Relaxed structures: CaYSe2

In CaYSe2, one Ca atom in 8 was replaced by Na, Zr or Pb. All runs used one cell of 32 atoms, in which the atoms and the lattice relaxed.

CaYSe2 (P4/mmm), relaxed in HSE12s:
{"group": "P4/mmm", "cell": {"a": 4.106, "c": 5.816}, "sites": [["Ca", "1a", 0, 0, 0], ["Se", "1b", 0, 0, 0.5], ["Se", "1c", 0.5, 0.5, 0], ["Y", "1d", 0.5, 0.5, 0.5]]}

Na substituting for Ca in CaYSe2 (P4/mmm), 1 in 8, relaxed in r2SCAN:
{"group": "I4/mmm", "cell": {"a": 11.635, "c": 11.648}, "sites": [["Ca", "2b", 0, 0, 0.5], ["Ca", "4c", 0, 0.5, 0], ["Ca", "8h", 0.2488, 0.2488, 0], ["Na", "2a", 0, 0, 0], ["Se", "4d", 0, 0.5, 0.25], ["Se", "4e", 0, 0, 0.2498], ["Se", "8f", 0.25, 0.25, 0.25], ["Se", "8i", 0, 0.2508, 0], ["Se", "8j", 0, 0.2497, 0.5], ["Y", "16n", 0, 0.2502, 0.2491]]}

Na substituting for Ca in CaYSe2 (P4/mmm), 1 in 8, relaxed in PBEsol:
{"group": "I4/mmm", "cell": {"a": 11.499, "c": 11.505}, "sites": [["Ca", "2b", 0, 0, 0.5], ["Ca", "4c", 0, 0.5, 0], ["Ca", "8h", 0.249, 0.249, 0], ["Na", "2a", 0, 0, 0], ["Se", "4d", 0, 0.5, 0.25], ["Se", "4e", 0, 0, 0.2496], ["Se", "8f", 0.25, 0.25, 0.25], ["Se", "8i", 0, 0.2506, 0], ["Se", "8j", 0, 0.2497, 0.5], ["Y", "16n", 0, 0.2503, 0.2493]]}

Na substituting for Ca in CaYSe2 (P4/mmm), 1 in 8, relaxed in HSE06:
{"group": "I4/mmm", "cell": {"a": 11.612, "c": 11.632}, "sites": [["Ca", "2b", 0, 0, 0.5], ["Ca", "4c", 0, 0.5, 0], ["Ca", "8h", 0.2489, 0.2489, 0], ["Na", "2a", 0, 0, 0], ["Se", "4d", 0, 0.5, 0.25], ["Se", "4e", 0, 0, 0.2497], ["Se", "8f", 0.25, 0.25, 0.25], ["Se", "8i", 0, 0.2508, 0], ["Se", "8j", 0, 0.2497, 0.5], ["Y", "16n", 0, 0.2505, 0.2491]]}

Na substituting for Ca in CaYSe2 (P4/mmm), 1 in 8, relaxed in HSE12s:
{"group": "I4/mmm", "cell": {"a": 11.61, "c": 11.631}, "sites": [["Ca", "2b", 0, 0, 0.5], ["Ca", "4c", 0, 0.5, 0], ["Ca", "8h", 0.2489, 0.2489, 0], ["Na", "2a", 0, 0, 0], ["Se", "4d", 0, 0.5, 0.25], ["Se", "4e", 0, 0, 0.2498], ["Se", "8f", 0.25, 0.25, 0.25], ["Se", "8i", 0, 0.2508, 0], ["Se", "8j", 0, 0.2497, 0.5], ["Y", "16n", 0, 0.2502, 0.2491]]}

Zr substituting for Ca in CaYSe2 (P4/mmm), 1 in 8, relaxed in r2SCAN:
{"group": "I4/mmm", "cell": {"a": 11.601, "c": 11.577}, "sites": [["Ca", "2b", 0, 0, 0.5], ["Ca", "4c", 0, 0.5, 0], ["Ca", "8h", 0.2491, 0.2491, 0], ["Se", "4d", 0, 0.5, 0.25], ["Se", "4e", 0, 0, 0.2466], ["Se", "8f", 0.25, 0.25, 0.25], ["Se", "8i", 0, 0.2458, 0], ["Se", "8j", 0, 0.2501, 0.5], ["Y", "16n", 0, 0.2428, 0.2459], ["Zr", "2a", 0, 0, 0]]}

Zr substituting for Ca in CaYSe2 (P4/mmm), 1 in 8, relaxed in PBEsol:
{"group": "I4/mmm", "cell": {"a": 11.452, "c": 11.437}, "sites": [["Ca", "2b", 0, 0, 0.5], ["Ca", "4c", 0, 0.5, 0], ["Ca", "8h", 0.249, 0.249, 0], ["Se", "4d", 0, 0.5, 0.25], ["Se", "4e", 0, 0, 0.2461], ["Se", "8f", 0.25, 0.25, 0.25], ["Se", "8i", 0, 0.2451, 0], ["Se", "8j", 0, 0.25, 0.5], ["Y", "16n", 0, 0.2447, 0.2466], ["Zr", "2a", 0, 0, 0]]}

Zr substituting for Ca in CaYSe2 (P4/mmm), 1 in 8, relaxed in HSE06:
{"group": "I4/mmm", "cell": {"a": 11.582, "c": 11.55}, "sites": [["Ca", "2b", 0, 0, 0.5], ["Ca", "4c", 0, 0.5, 0], ["Ca", "8h", 0.2492, 0.2492, 0], ["Se", "4d", 0, 0.5, 0.25], ["Se", "4e", 0, 0, 0.2464], ["Se", "8f", 0.25, 0.25, 0.25], ["Se", "8i", 0, 0.2454, 0], ["Se", "8j", 0, 0.2502, 0.5], ["Y", "16n", 0, 0.2405, 0.2451], ["Zr", "2a", 0, 0, 0]]}

Zr substituting for Ca in CaYSe2 (P4/mmm), 1 in 8, relaxed in HSE12s:
{"group": "I4/mmm", "cell": {"a": 11.577, "c": 11.549}, "sites": [["Ca", "2b", 0, 0, 0.5], ["Ca", "4c", 0, 0.5, 0], ["Ca", "8h", 0.2492, 0.2492, 0], ["Se", "4d", 0, 0.5, 0.25], ["Se", "4e", 0, 0, 0.2462], ["Se", "8f", 0.25, 0.25, 0.25], ["Se", "8i", 0, 0.2452, 0], ["Se", "8j", 0, 0.2501, 0.5], ["Y", "16n", 0, 0.2414, 0.2453], ["Zr", "2a", 0, 0, 0]]}

Pb substituting for Ca in CaYSe2 (P4/mmm), 1 in 8, relaxed in r2SCAN:
{"group": "I4/mmm", "cell": {"a": 11.681, "c": 11.696}, "sites": [["Ca", "2b", 0, 0, 0.5], ["Ca", "4c", 0, 0.5, 0], ["Ca", "8h", 0.2495, 0.2495, 0.5], ["Pb", "2a", 0, 0, 0], ["Se", "4d", 0, 0.5, 0.25], ["Se", "4e", 0, 0, 0.2535], ["Se", "8f", 0.25, 0.25, 0.25], ["Se", "8i", 0, 0.2541, 0], ["Se", "8j", 0, 0.2498, 0.5], ["Y", "16n", 0, 0.2541, 0.2518]]}

Pb substituting for Ca in CaYSe2 (P4/mmm), 1 in 8, relaxed in PBEsol:
{"group": "I4/mmm", "cell": {"a": 11.539, "c": 11.549}, "sites": [["Ca", "2b", 0, 0, 0.5], ["Ca", "4c", 0, 0.5, 0], ["Ca", "8h", 0.2495, 0.2495, 0.5], ["Pb", "2a", 0, 0, 0], ["Se", "4d", 0, 0.5, 0.25], ["Se", "4e", 0, 0, 0.2533], ["Se", "8f", 0.25, 0.25, 0.25], ["Se", "8i", 0, 0.254, 0], ["Se", "8j", 0, 0.2498, 0.5], ["Y", "16n", 0, 0.2533, 0.2518]]}

Pb substituting for Ca in CaYSe2 (P4/mmm), 1 in 8, relaxed in HSE06:
{"group": "I4/mmm", "cell": {"a": 11.655, "c": 11.677}, "sites": [["Ca", "2b", 0, 0, 0.5], ["Ca", "4c", 0, 0.5, 0], ["Ca", "8h", 0.2496, 0.2496, 0.5], ["Pb", "2a", 0, 0, 0], ["Se", "4d", 0, 0.5, 0.25], ["Se", "4e", 0, 0, 0.2533], ["Se", "8f", 0.25, 0.25, 0.25], ["Se", "8i", 0, 0.2538, 0], ["Se", "8j", 0, 0.2498, 0.5], ["Y", "16n", 0, 0.2545, 0.2516]]}

Pb substituting for Ca in CaYSe2 (P4/mmm), 1 in 8, relaxed in HSE12s:
{"group": "I4/mmm", "cell": {"a": 11.652, "c": 11.676}, "sites": [["Ca", "2b", 0, 0, 0.5], ["Ca", "4c", 0, 0.5, 0], ["Ca", "8h", 0.2496, 0.2496, 0.5], ["Pb", "2a", 0, 0, 0], ["Se", "4d", 0, 0.5, 0.25], ["Se", "4e", 0, 0, 0.2532], ["Se", "8f", 0.25, 0.25, 0.25], ["Se", "8i", 0, 0.2537, 0], ["Se", "8j", 0, 0.2499, 0.5], ["Y", "16n", 0, 0.2537, 0.2516]]}
